Relaxed structures from a DFT study of interstitial H near the interface of amorphous HfO2 on amorphous InGaZnO4

They can include metastable forms and reference structures, such as a clean host or a free molecule. Learned potentials proposed many of the starting structures, and made any amorphous part.

A periodic cell (Ga20HHf40In20O160Zn20, net moment 1 μB), relaxed in r2SCAN:
261
Lattice="11 0 0 0 11 0 0 0 26.3517" pbc="T T T"
O 7.815 1.042 0.026
O 6.037 8.371 0.105
In 1.683 9.268 0.238
O 5.154 0.031 0.422
O 4.33 5.709 0.45
H 9.917 4.871 0.56
O 3.396 8.233 0.669
In 9.438 2.228 0.845
Ga 1.247 4.162 0.836
Zn 5.268 1.98 0.958
O 9.933 5.756 0.954
O 0.078 7.955 1.102
O 7.61 9.795 1.498
Zn 6.962 7.577 1.652
O 7.086 5.475 1.767
In 4.793 9.531 1.797
O 0.71 10.294 1.804
In 1.934 0.974 1.893
O 1.697 5.523 1.907
In 9.662 9.612 1.899
Zn 7.263 0.595 2.079
O 3.751 2.033 2.219
O 1.011 2.86 2.169
O 6.687 2.45 2.275
In 3.586 6.527 2.267
Ga 0.562 6.861 2.504
O 8.706 7.588 2.499
O 9.261 0.9 2.612
Ga 8.781 5.622 2.605
O 9.259 3.733 2.671
O 5.312 7.737 2.8
O 3.179 10.383 2.849
Zn 6.074 4.165 2.877
O 1.933 7.862 3.133
Zn 3.026 3.379 3.325
O 5.872 10.808 3.384
O 4.398 4.819 3.478
Ga 1.553 9.626 3.636
O 10.447 6.016 3.715
Zn 4.248 0.796 3.761
Zn 8.15 2.495 3.82
In 0.11 3.943 3.822
O 10.389 9.376 3.953
O 1.244 0.618 4.09
O 7.778 5.989 4.47
In 10.208 0.476 4.612
In 9.158 7.737 4.638
O 1.953 4.08 4.734
In 5.789 7.278 4.776
O 3.665 6.877 4.942
Ga 6.847 10.427 4.875
O 6.743 3.329 4.961
O 7.3 8.7 5.088
O 8.165 0.741 5.219
O 10.219 2.685 5.207
O 3.711 1.795 5.313
O 2.058 9.463 5.484
In 3.665 4.904 5.625
Ga 7.299 4.838 5.847
Zn 5.4 2.228 6.048
In 2.014 0.671 6.115
Ga 3.006 8.047 6.162
O 5.932 0.161 6.308
O 5.703 5.702 6.276
O 10.963 10.812 6.515
O 9.935 7.606 6.562
O 4.774 8.506 6.721
Zn 0.425 8.869 6.84
Ga 10.653 3.116 6.958
Ga 7.742 1.055 7.087
O 8.343 4.942 7.369
O 0.081 4.828 7.458
O 1.853 7.472 7.455
Ga 4.882 10.185 7.479
O 1.011 1.983 7.631
O 3.31 4.548 7.628
Ga 9.76 6.149 7.629
O 6.458 2.324 7.671
O 3.149 10.778 7.721
O 9.197 2.23 7.769
Zn 5.591 7.005 7.751
Zn 1.748 5.647 8.141
O 8.453 10.652 8.052
In 10.391 0.457 8.464
O 7.238 7.298 8.702
In 7.795 3.528 8.919
O 0.599 9.591 8.861
O 5.759 10.454 9.046
Zn 2.026 2.316 9.198
Ga 4.213 4.567 9.312
O 4.535 6.486 9.279
In 7.578 9.233 9.259
Ga 2.387 10.04 9.271
Zn 5.498 1.428 9.439
O 10.278 6.714 9.365
O 3.94 2.701 9.579
O 6.099 4.512 10.043
O 3.654 8.942 10.007
O 2.426 5.423 10.148
Ga 10.908 8.379 10.098
O 2.162 0.499 10.316
O 7.175 2.001 10.256
O 10.08 0.977 10.439
O 9.024 4.005 10.586
In 6.348 6.631 10.57
Ga 3.169 7.179 10.556
O 9.278 9.075 10.62
Ga 9.643 5.723 10.802
O 1.339 2.783 10.979
O 1.408 7.931 11.092
O 6.497 8.802 11.098
Ga 4.931 9.873 11.111
O 5.092 0.696 11.329
In 8.268 0.651 11.343
Zn 0.641 0.622 11.572
In 3.406 1.849 11.597
O 8.191 6.456 11.645
Zn 6.76 3.354 11.704
Ga 1.718 4.433 11.67
O 0.006 5.229 11.93
O 4.559 6.771 11.906
O 3.508 3.927 12.165
In 9.86 3.224 12.422
In 8.577 8.459 12.562
O 0.285 9.959 12.575
O 4.227 9.43 12.781
O 7.917 2.17 12.882
Ga 4.48 5.24 12.894
Ga 1.055 8.331 12.975
O 8.086 10.517 13.038
O 10.769 1.563 13.215
O 6.202 4.539 13.164
O 2.648 1.015 13.341
O 10.389 7.492 13.38
O 2.01 6.686 13.456
Zn 5.506 8.242 13.466
O 1.184 3.923 13.609
Zn 7.772 5.804 13.725
O 7.21 7.634 13.858
Zn 10.239 10.724 13.938
O 9.384 4.592 13.99
Hf 0.214 5.722 14.134
Zn 3.275 10.316 14.154
Hf 1.419 2.121 14.46
Hf 7.418 0.969 14.616
O 4.258 5.505 14.728
O 1.847 8.848 14.746
O 5.652 2.249 15.047
Hf 2.986 7.116 15.267
O 4.7 8.205 15.308
Hf 5.68 4.227 15.384
O 8.959 10.877 15.401
O 0.663 0.31 15.527
O 8.426 2.354 15.72
O 7.341 5.211 15.704
O 6.083 10.822 15.708
O 2.872 2.61 15.844
O 1.643 5.641 15.842
O 0.087 2.789 15.937
O 10.193 6.01 15.923
O 3.346 10.718 16.061
Hf 9.19 4.258 16.196
Hf 4.512 1.257 16.498
Hf 9.998 1.147 16.575
Hf 5.833 9.029 16.749
Hf 1.298 9.724 16.697
O 7.514 8.045 16.912
O 2.4 7.836 17.138
O 10.802 8.25 17.131
O 5.371 4.247 17.32
Hf 1.755 3.34 17.47
Hf 0.599 6.403 17.451
O 10.88 4.329 17.658
O 10.461 10.59 17.831
O 5.087 7.378 17.888
O 5.832 1.442 18.017
O 8.307 4.591 17.972
Hf 6.739 6.081 18.121
Hf 9.031 8.741 18.123
O 9.322 1.974 18.307
O 3.453 2.255 18.253
O 2.235 10.239 18.342
O 5.089 9.888 18.508
O 2.109 5.12 18.564
O 7.947 10.386 18.556
O 1.012 1.964 18.653
Hf 3.537 8.467 18.984
Hf 5.2 3.192 19.127
O 8.11 7.16 19.176
Hf 9.818 3.778 19.306
O 10.581 6.095 19.326
Hf 9.644 0.414 19.636
Hf 6.29 0.221 19.722
Hf 2.541 0.819 19.653
O 5.833 5.257 19.679
O 1.648 7.741 19.672
O 9.965 8.884 19.979
O 6.828 2.474 20.128
O 4.538 1.237 20.352
Hf 1.378 5.741 20.377
O 0.485 0.153 20.613
O 8.632 4.772 20.558
O 4.242 7.548 20.636
O 2.97 9.883 20.599
O 9.669 2.193 20.776
O 4.14 3.798 20.768
O 0.416 4.013 20.753
O 8.081 0.162 20.912
Hf 9.252 6.699 20.894
Hf 0.796 9.096 21.017
O 2.249 1.967 21.355
O 5.966 9.88 21.406
Hf 4.656 5.674 21.566
Hf 7.51 3.504 21.701
O 0.154 7.012 21.751
O 7.88 7.817 21.843
Hf 0.37 2.206 21.86
O 2.534 5.903 21.997
Hf 4.169 9.173 22.224
Hf 4.109 2.279 22.285
O 6.502 5.172 22.266
Hf 7.865 9.774 22.378
O 2.065 8.66 22.597
O 10.036 9.552 22.576
O 4.029 0.154 22.794
O 6.14 2.376 22.827
O 8.958 5.663 22.876
O 5.082 7.332 23.076
O 4.157 4.241 23.202
O 8.656 2.927 23.269
O 0.609 0.807 23.445
Hf 7.188 6.725 23.514
Hf 1.513 6.947 23.455
O 0.357 3.371 23.562
O 8.472 0.132 23.973
O 7.2 8.761 24.092
O 3.192 2.013 24.19
Hf 9.7 4.434 24.296
Hf 10.356 10.451 24.344
O 6.076 0.299 24.524
O 3.936 9.214 24.496
Hf 7.254 1.991 24.567
O 0.041 6.061 24.628
O 2.935 6.306 24.69
Hf 4.076 0.193 24.824
O 5.865 5.779 24.903
O 0.568 8.664 24.875
Hf 1.21 2.067 24.995
Hf 4.13 4.346 25.169
O 8.39 6.37 25.237
Hf 4.54 7.39 25.349
O 5.594 2.972 25.653
O 8.318 3.599 25.669
Hf 10.045 7.356 25.817
Hf 7.205 10.03 25.764
O 10.701 0.964 25.872
O 9.247 9.298 25.857
O 2.467 3.499 26.036
O 2.325 0.354 26.083
O 10.849 3.573 26.113
Zn 7.054 5.008 26.26

A periodic cell (Ga20HHf40In20O160Zn20, net moment 1 μB), relaxed in r2SCAN:
261
Lattice="11 0 0 0 11 0 0 0 26.3517" pbc="T T T"
O 7.84 1.042 0.035
O 6.029 8.368 0.098
In 1.681 9.255 0.23
O 5.144 0.033 0.43
H 9.875 4.857 0.545
O 4.318 5.69 0.452
O 3.385 8.208 0.662
Ga 1.233 4.123 0.836
In 9.503 2.21 0.866
O 9.924 5.737 0.947
Zn 5.237 1.979 0.967
O 0.083 7.926 1.093
O 7.609 9.781 1.486
Zn 6.956 7.564 1.639
O 7.078 5.466 1.759
In 4.787 9.502 1.778
O 0.7 10.271 1.798
In 1.907 0.966 1.882
O 1.675 5.455 1.949
In 9.655 9.592 1.896
Zn 7.258 0.59 2.054
O 0.821 2.77 2.077
O 3.704 2.028 2.219
O 6.628 2.421 2.313
In 3.572 6.487 2.271
Ga 0.554 6.832 2.497
O 8.701 7.579 2.494
O 9.248 0.878 2.616
Ga 8.773 5.611 2.602
O 9.225 3.724 2.674
O 5.303 7.709 2.786
O 3.167 10.357 2.827
Zn 6.077 4.169 2.882
O 1.924 7.833 3.126
O 5.874 10.769 3.369
Zn 3.122 3.273 3.497
O 4.404 4.807 3.515
Ga 1.545 9.604 3.62
Zn 4.253 0.742 3.734
O 10.434 5.996 3.712
Zn 8.132 2.482 3.816
In 0.117 3.919 3.784
O 10.392 9.363 3.95
O 1.243 0.615 4.076
O 7.762 5.989 4.468
In 10.204 0.471 4.6
In 9.155 7.727 4.634
O 1.939 4.062 4.746
In 5.789 7.274 4.763
O 3.661 6.897 4.938
Ga 6.847 10.421 4.869
O 6.745 3.331 4.967
O 7.3 8.695 5.091
O 8.16 0.74 5.213
O 10.229 2.679 5.192
O 3.712 1.811 5.251
O 2.055 9.467 5.47
In 3.641 4.945 5.647
Ga 7.288 4.843 5.85
Zn 5.402 2.229 6.026
In 2.007 0.671 6.097
Ga 3.007 8.064 6.165
O 5.913 0.17 6.285
O 5.694 5.711 6.28
O 10.959 10.812 6.504
O 9.932 7.604 6.558
O 4.772 8.515 6.722
Zn 0.418 8.87 6.834
Ga 10.658 3.12 6.939
Ga 7.742 1.065 7.078
O 8.335 4.949 7.368
O 1.85 7.477 7.449
O 0.075 4.829 7.459
Ga 4.881 10.196 7.471
O 1.014 1.985 7.617
O 3.292 4.55 7.637
Ga 9.755 6.151 7.627
O 6.452 2.325 7.663
O 3.146 10.788 7.705
O 9.197 2.238 7.755
Zn 5.594 7.019 7.75
O 8.449 10.659 8.042
Zn 1.733 5.657 8.156
In 10.389 0.463 8.453
O 7.242 7.305 8.7
In 7.794 3.53 8.913
O 0.598 9.596 8.853
O 5.76 10.464 9.035
Zn 2.024 2.325 9.187
Ga 4.211 4.575 9.313
O 4.534 6.493 9.275
In 7.577 9.242 9.254
Ga 2.386 10.049 9.259
Zn 5.497 1.436 9.432
O 10.281 6.718 9.361
O 3.939 2.708 9.573
O 6.098 4.518 10.039
O 3.652 8.951 9.998
O 2.425 5.433 10.149
Ga 10.908 8.387 10.094
O 7.176 2.005 10.249
O 2.16 0.507 10.305
O 10.079 0.982 10.429
O 9.021 4.01 10.582
In 6.349 6.637 10.566
Ga 3.171 7.189 10.554
O 9.277 9.08 10.614
Ga 9.643 5.727 10.798
O 1.339 2.791 10.97
O 1.409 7.937 11.086
O 6.494 8.809 11.09
Ga 4.928 9.879 11.106
O 5.09 0.702 11.321
In 8.269 0.656 11.337
Zn 0.64 0.626 11.563
In 3.403 1.855 11.588
O 8.192 6.463 11.64
Zn 6.762 3.36 11.698
Ga 1.717 4.439 11.668
O 0.004 5.233 11.926
O 4.56 6.777 11.903
O 3.508 3.932 12.159
In 9.86 3.228 12.417
In 8.578 8.465 12.558
O 0.285 9.962 12.566
O 4.226 9.434 12.775
O 7.918 2.174 12.875
Ga 4.481 5.245 12.889
Ga 1.055 8.334 12.97
O 8.081 10.521 13.029
O 10.771 1.567 13.206
O 6.203 4.543 13.159
O 2.648 1.019 13.333
O 2.009 6.688 13.45
O 10.389 7.496 13.377
Zn 5.506 8.248 13.46
O 1.183 3.926 13.603
Zn 7.771 5.809 13.722
O 7.21 7.639 13.852
Zn 10.246 10.727 13.934
O 9.384 4.596 13.985
Hf 0.214 5.725 14.13
Zn 3.275 10.32 14.15
Hf 1.421 2.124 14.454
Hf 7.419 0.968 14.609
O 4.258 5.506 14.723
O 1.848 8.85 14.74
O 5.653 2.25 15.041
Hf 2.986 7.117 15.262
O 4.7 8.207 15.302
Hf 5.679 4.227 15.379
O 8.962 10.877 15.391
O 0.666 0.311 15.519
O 8.427 2.353 15.714
O 7.341 5.211 15.699
O 6.086 10.821 15.704
O 2.874 2.611 15.839
O 1.642 5.643 15.834
O 0.087 2.788 15.931
O 10.192 6.009 15.92
O 3.348 10.721 16.056
Hf 9.191 4.257 16.191
Hf 4.516 1.258 16.494
Hf 9.999 1.146 16.568
Hf 5.835 9.027 16.744
Hf 1.298 9.723 16.693
O 7.514 8.039 16.908
O 2.401 7.835 17.132
O 10.803 8.247 17.126
O 5.373 4.244 17.315
Hf 0.6 6.401 17.447
Hf 1.757 3.337 17.467
O 10.88 4.325 17.654
O 10.464 10.587 17.82
O 5.087 7.375 17.882
O 5.836 1.44 18.014
O 8.306 4.587 17.966
Hf 6.739 6.079 18.117
Hf 9.032 8.735 18.118
O 3.458 2.253 18.25
O 9.322 1.967 18.301
O 2.237 10.234 18.338
O 5.091 9.885 18.504
O 7.949 10.381 18.548
O 1.016 1.958 18.646
O 2.11 5.119 18.558
Hf 3.538 8.463 18.98
Hf 5.206 3.188 19.124
O 8.111 7.157 19.174
Hf 9.815 3.77 19.299
O 10.579 6.095 19.321
Hf 9.647 0.404 19.629
Hf 2.548 0.814 19.648
Hf 6.293 0.216 19.718
O 5.833 5.255 19.674
O 1.649 7.738 19.666
O 9.967 8.892 19.971
O 6.83 2.47 20.13
O 4.544 1.231 20.349
Hf 1.376 5.737 20.371
O 0.49 0.149 20.606
O 8.632 4.763 20.554
O 4.244 7.544 20.631
O 2.974 9.879 20.595
O 0.418 4.005 20.738
O 9.671 2.184 20.768
O 4.147 3.791 20.767
O 8.084 0.154 20.907
Hf 9.25 6.687 20.892
Hf 0.797 9.092 21.012
O 2.258 1.961 21.35
O 5.969 9.873 21.403
Hf 4.655 5.668 21.562
Hf 7.513 3.496 21.705
O 0.153 7.007 21.744
Hf 0.377 2.195 21.845
O 7.882 7.809 21.841
O 2.533 5.896 21.989
Hf 4.171 9.168 22.221
Hf 4.117 2.272 22.284
O 6.5 5.165 22.264
Hf 7.869 9.767 22.375
O 2.067 8.654 22.59
O 10.038 9.546 22.569
O 4.036 0.148 22.795
O 6.146 2.372 22.835
O 8.953 5.653 22.871
O 5.08 7.324 23.073
O 4.155 4.234 23.2
O 8.665 2.909 23.266
O 0.613 0.798 23.433
Hf 1.512 6.941 23.448
O 0.37 3.364 23.538
Hf 7.186 6.716 23.513
O 8.474 0.12 23.977
O 7.199 8.756 24.088
O 3.202 2.011 24.192
Hf 9.709 4.417 24.287
Hf 10.363 10.442 24.338
O 6.08 0.3 24.538
O 3.938 9.206 24.494
Hf 7.265 1.989 24.581
O 0.036 6.057 24.612
O 2.929 6.292 24.686
Hf 4.079 0.184 24.827
O 5.857 5.771 24.903
O 0.569 8.654 24.866
Hf 1.214 2.062 24.978
Hf 4.124 4.33 25.169
O 8.382 6.372 25.236
Hf 4.532 7.377 25.345
O 5.597 2.971 25.666
O 8.323 3.598 25.663
Hf 10.044 7.343 25.808
Hf 7.215 10.024 25.759
O 10.714 0.952 25.862
O 9.254 9.289 25.853
O 2.324 0.337 26.075
O 2.471 3.473 26.051
O 10.853 3.577 26.06
Zn 7.049 4.988 26.253

A periodic cell (Ga20HHf40In20O160Zn20, charge -1), relaxed in r2SCAN:
261
Lattice="11 0 0 0 11 0 0 0 26.3517" pbc="T T T"
O 7.884 1.041 0.032
O 6.087 8.381 0.071
In 1.741 9.402 0.164
O 4.257 5.915 0.408
O 5.254 0.108 0.477
Ga 0.872 4.335 0.701
O 3.432 8.376 0.695
In 9.568 2.102 0.902
H 5.239 3.876 0.862
Zn 5.23 2.087 0.974
O 10.4 5.629 0.956
O 0.27 7.981 1.084
O 7.638 9.755 1.552
O 7.247 5.565 1.71
Zn 7.048 7.644 1.651
In 4.827 9.624 1.836
O 0.785 10.303 1.84
In 1.906 1.052 1.947
In 9.738 9.593 1.871
O 0.72 2.825 1.95
O 1.855 5.339 1.993
Zn 7.272 0.586 2.068
In 3.605 6.684 2.242
O 3.659 2.144 2.262
Zn 5.977 4.215 2.363
Ga 9.008 5.537 2.358
Ga 0.636 6.751 2.432
O 8.868 7.514 2.377
O 6.626 2.365 2.479
O 9.308 0.774 2.597
O 9.224 3.659 2.67
O 5.374 7.794 2.776
Zn 3.006 3.818 2.884
O 3.205 10.45 2.902
O 1.954 7.803 3.164
O 5.856 10.837 3.429
O 4.564 4.944 3.453
Ga 1.592 9.607 3.59
O 10.499 5.922 3.681
Zn 4.27 0.953 3.755
In 0.142 3.832 3.781
Zn 8.036 2.583 3.854
O 10.419 9.321 3.953
O 1.226 0.654 4.111
O 7.771 5.968 4.548
In 10.195 0.427 4.593
O 2.039 4.001 4.579
In 9.185 7.642 4.56
In 5.848 7.115 4.688
Ga 6.848 10.358 4.868
O 3.713 6.837 4.954
O 7.31 8.625 5.001
O 8.192 0.64 5.24
O 10.242 2.654 5.214
O 6.887 3.173 5.29
O 3.756 1.739 5.44
In 3.696 4.812 5.539
O 2.071 9.441 5.457
Ga 7.32 4.814 5.912
In 2.027 0.639 6.097
Ga 3.033 8.025 6.13
Zn 5.421 2.166 6.154
O 5.687 5.621 6.305
O 5.993 0.085 6.356
O 9.953 7.552 6.515
O 10.975 10.771 6.509
O 4.764 8.49 6.751
Zn 0.431 8.831 6.775
Ga 10.652 3.079 6.955
Ga 7.745 1.001 7.074
O 0.102 4.79 7.443
O 8.361 4.928 7.446
O 1.858 7.448 7.415
Ga 4.884 10.155 7.5
O 1.009 1.946 7.632
O 3.325 4.502 7.57
Ga 9.79 6.12 7.61
Zn 5.579 6.98 7.713
O 3.15 10.752 7.728
O 6.452 2.204 7.803
O 9.198 2.191 7.766
Zn 1.783 5.621 8.074
O 8.459 10.626 8.095
In 10.405 0.413 8.444
O 7.211 7.285 8.694
In 7.811 3.465 8.941
O 0.605 9.554 8.852
O 5.744 10.4 9.088
Zn 2.036 2.283 9.182
Ga 4.225 4.535 9.261
O 4.53 6.445 9.252
O 10.272 6.697 9.349
In 7.572 9.204 9.269
Ga 2.386 10.008 9.264
Zn 5.524 1.392 9.475
O 3.939 2.684 9.575
O 6.111 4.477 10.017
O 3.646 8.906 10.008
O 2.418 5.395 10.106
Ga 10.909 8.352 10.086
O 2.17 0.472 10.308
O 7.2 1.968 10.328
O 10.114 0.939 10.419
In 6.341 6.594 10.55
Ga 3.165 7.14 10.53
O 9.059 3.969 10.585
O 9.282 9.051 10.619
Ga 9.648 5.697 10.784
O 1.341 2.763 10.961
O 1.404 7.901 11.081
O 6.503 8.767 11.108
Ga 4.935 9.843 11.099
O 5.073 0.673 11.334
In 8.341 0.64 11.381
Zn 0.664 0.597 11.57
In 3.4 1.841 11.588
Ga 1.716 4.42 11.636
O 8.191 6.426 11.621
Zn 6.767 3.317 11.73
O 0.021 5.234 11.91
O 4.551 6.743 11.874
O 3.492 3.916 12.164
In 9.898 3.221 12.435
In 8.578 8.435 12.556
O 0.291 9.939 12.571
O 4.238 9.41 12.78
O 7.957 2.156 12.912
Ga 4.469 5.231 12.887
Ga 1.065 8.313 12.966
O 8.085 10.489 13.041
O 6.189 4.519 13.139
O 10.787 1.536 13.196
O 2.656 0.999 13.333
O 10.393 7.48 13.368
O 2.019 6.68 13.452
Zn 5.519 8.243 13.485
O 1.166 3.902 13.584
Zn 7.77 5.772 13.698
O 7.214 7.601 13.842
O 9.397 4.589 13.973
Zn 10.286 10.702 13.966
Hf 0.226 5.713 14.129
Zn 3.292 10.305 14.16
Hf 1.436 2.111 14.46
Hf 7.44 0.962 14.633
O 4.265 5.515 14.716
O 1.855 8.847 14.74
O 5.667 2.253 15.053
Hf 2.988 7.124 15.277
O 4.705 8.209 15.32
Hf 5.673 4.229 15.393
O 8.991 10.88 15.401
O 0.688 0.311 15.524
O 8.442 2.349 15.73
O 7.349 5.186 15.654
O 6.097 10.823 15.715
O 2.889 2.624 15.826
O 1.645 5.636 15.829
O 0.098 2.799 15.911
O 10.195 6.01 15.905
O 3.366 10.721 16.064
Hf 9.188 4.261 16.19
Hf 4.524 1.267 16.506
Hf 10.026 1.161 16.586
Hf 1.304 9.719 16.718
Hf 5.824 9.043 16.778
O 7.505 8.063 16.91
O 2.392 7.838 17.137
O 10.798 8.254 17.119
O 5.378 4.271 17.325
Hf 0.591 6.404 17.446
Hf 1.759 3.352 17.457
O 10.873 4.328 17.646
O 10.47 10.59 17.825
O 5.079 7.398 17.912
O 5.831 1.456 18.018
O 8.297 4.619 17.951
Hf 9.03 8.755 18.124
O 3.458 2.287 18.247
Hf 6.729 6.101 18.154
O 9.324 1.985 18.295
O 2.249 10.236 18.351
O 2.101 5.14 18.545
O 5.099 9.909 18.536
O 1.018 1.933 18.578
O 7.949 10.402 18.556
Hf 3.544 8.489 19.041
Hf 5.198 3.209 19.144
O 8.102 7.183 19.18
Hf 9.806 3.796 19.304
O 10.574 6.121 19.305
Hf 9.646 0.425 19.636
Hf 2.546 0.833 19.656
O 5.835 5.278 19.697
O 1.659 7.766 19.69
Hf 6.294 0.247 19.751
O 9.964 8.89 19.965
O 6.849 2.502 20.099
O 4.543 1.282 20.344
Hf 1.372 5.76 20.371
O 8.627 4.797 20.548
O 0.49 0.157 20.589
O 2.993 9.934 20.627
O 9.677 2.206 20.748
O 0.419 4.02 20.694
O 4.259 7.578 20.676
O 4.144 3.846 20.786
O 8.096 0.164 20.92
Hf 9.242 6.718 20.907
Hf 0.771 9.117 21.045
O 2.241 1.996 21.325
O 5.967 9.92 21.439
Hf 4.649 5.719 21.607
Hf 7.497 3.53 21.705
O 0.152 7.003 21.738
O 7.85 7.82 21.834
Hf 0.359 2.23 21.862
O 2.535 5.907 21.982
Hf 4.082 2.347 22.303
O 6.49 5.195 22.285
Hf 4.157 9.267 22.312
Hf 7.86 9.774 22.397
O 10.075 9.516 22.537
O 2.074 8.673 22.597
O 6.144 2.354 22.749
O 4.074 0.256 22.836
O 8.939 5.681 22.879
O 5.107 7.423 23.129
O 8.666 2.896 23.217
O 4.159 4.275 23.258
O 0.554 0.813 23.422
O 0.341 3.399 23.5
Hf 1.508 6.946 23.457
Hf 7.219 6.724 23.558
O 8.544 0.112 23.971
O 3.041 2.068 24.122
O 7.364 8.711 24.127
Hf 9.635 4.394 24.321
Hf 10.387 10.401 24.341
O 6.179 0.122 24.467
Hf 7.227 1.929 24.524
O 0.072 6 24.612
O 2.957 6.351 24.646
O 3.927 9.356 24.551
Hf 4.186 0.414 24.875
O 5.846 5.778 24.909
O 0.61 8.61 24.86
Hf 1.173 2.068 24.981
Hf 4.082 4.377 25.233
O 5.308 2.499 25.333
O 8.473 6.331 25.299
Hf 4.535 7.483 25.347
O 8.09 3.598 25.533
Hf 7.288 9.99 25.79
O 10.807 0.768 25.905
O 10.678 3.363 25.926
Hf 10.172 7.273 25.882
O 9.322 9.244 25.923
O 2.271 3.712 25.975
O 2.422 0.471 26.133
Zn 7.081 5.084 26.224
